Relaxed structures: P-6m2 NbN(10-10) on F-43m InSb(100)

5 cells of NbN(10-10) on 2 of InSb(100), with [2-423] along [001]; the film is strained by +1.6% and −1.0% in the plane and −0.1% along its normal. The learned potential PET-MAD placed the film on the substrate, for up to three pairs of terminations. DFT then relaxed up to 6 Å on each side of the interface, with the rest of the substrate held and the rest of the film rigid, and the same atoms of each slab alone.

The strained slab of P-6m2 NbN(10-10) alone (25 N and 25 Nb atoms), relaxed in r2SCAN+rVV10:
50
Lattice="4.6157 4.6157 0 -4.6157 4.6157 0 0 0 24" pbc="T T F"
N -0.406 1.853 6.59
N 3.286 3.7 6.59
N 0.517 4.623 6.59
N -2.252 5.546 6.59
N 1.44 7.392 6.59
Nb 1.44 2.777 7.181
Nb -1.329 3.7 7.181
Nb -4.099 4.623 7.181
Nb 2.363 5.546 7.181
Nb -0.406 6.469 7.181
N 0.056 3.238 8.948
N -2.713 4.161 8.948
N 3.748 5.084 8.948
N 0.979 6.008 8.948
N -1.79 6.931 8.948
Nb 0.979 1.392 9.789
Nb -1.79 2.315 9.789
Nb 1.902 4.161 9.789
Nb -0.867 5.084 9.789
Nb 0.056 7.854 9.789
N -0.405 1.854 11.5
N 3.287 3.7 11.5
N 0.518 4.623 11.5
N -2.251 5.547 11.5
N 1.441 7.393 11.5
Nb 1.44 2.777 12.353
Nb -1.329 3.7 12.353
Nb -4.098 4.623 12.353
Nb 2.363 5.546 12.353
Nb -0.406 6.469 12.353
N 0.053 3.238 14.052
N -2.716 4.161 14.052
N 3.746 5.084 14.052
N 0.976 6.007 14.052
N -1.793 6.931 14.052
Nb 0.978 1.391 14.914
Nb -1.791 2.314 14.914
Nb 1.901 4.16 14.914
Nb -0.868 5.083 14.914
Nb 0.055 7.853 14.914
N -0.407 1.852 16.596
N 3.285 3.698 16.596
N 0.516 4.621 16.596
N -2.254 5.545 16.596
N 1.439 7.391 16.596
Nb 1.44 2.776 17.436
Nb -1.33 3.699 17.436
Nb -4.099 4.622 17.436
Nb 2.363 5.546 17.436
Nb -0.407 6.469 17.436

The interface (14 In, 25 N, 25 Nb and 14 Sb atoms), relaxed in r2SCAN+rVV10:
78
Lattice="4.6157 4.6157 0 -4.6157 4.6157 0 0 0 48" pbc="T T F"
Sb -0.364 2.307 7.321
In -2.288 6.902 7.346
Sb 0.401 6.923 7.323
In -4.61 4.614 9.018
In 0.002 4.613 9.016
Sb -2.303 4.629 10.675
Sb 2.312 4.602 10.672
In -2.308 2.308 12.288
In 2.308 2.308 12.288
Sb 0 2.308 13.92
Sb 0 6.923 13.92
In 0 0 15.552
In 0 4.616 15.552
Sb -2.308 4.616 17.184
Sb 2.308 4.616 17.184
In -2.308 2.308 18.816
In 2.308 2.308 18.816
Sb 0 2.308 20.448
Sb 0 6.923 20.448
In 0 0 22.079
In 0 4.616 22.079
Sb -2.292 4.649 23.688
Sb 2.291 4.566 23.671
In 2.252 6.901 25.225
In -2.29 6.922 25.393
Sb -0.093 1.997 26.933
Sb 0.058 7.354 26.946
In 0.006 4.681 27.75
N 1.027 4.362 29.808
N -1.694 5.264 29.839
N 0.125 1.568 29.909
N 1.978 7.123 29.898
N -0.816 8.059 29.92
Nb 1.978 2.497 30.492
Nb -0.825 3.414 30.531
Nb -3.575 4.345 30.492
Nb 2.902 5.28 30.503
Nb 0.127 6.224 30.522
N 0.585 2.972 32.236
N -2.185 3.894 32.242
N 1.501 5.736 32.237
N -1.268 6.657 32.24
N 4.274 4.815 32.254
Nb -1.265 2.044 33.092
Nb 2.428 3.891 33.084
Nb -0.341 4.815 33.09
Nb -3.111 5.738 33.084
Nb 0.581 7.586 33.09
N 0.12 1.584 34.795
N 1.043 4.353 34.795
N -1.726 5.276 34.795
N 1.966 7.123 34.795
N -0.803 8.046 34.795
Nb 1.966 2.506 35.647
Nb -0.804 3.429 35.647
Nb -3.573 4.353 35.647
Nb 2.889 5.276 35.647
Nb 0.119 6.199 35.647
N 0.578 2.968 37.346
N -2.191 3.891 37.346
N 4.271 4.814 37.346
N 1.502 5.737 37.346
N -1.268 6.66 37.346
Nb -1.266 2.044 38.209
Nb 2.426 3.89 38.209
Nb -0.343 4.813 38.209
Nb -3.112 5.736 38.209
Nb 0.58 7.582 38.209
N 0.118 1.582 39.891
N 1.041 4.351 39.891
N -1.728 5.274 39.891
N 1.964 7.12 39.891
N -0.805 8.044 39.891
Nb 1.965 2.506 40.73
Nb -0.804 3.429 40.73
Nb -3.574 4.352 40.73
Nb 2.888 5.275 40.73
Nb 0.119 6.199 40.73
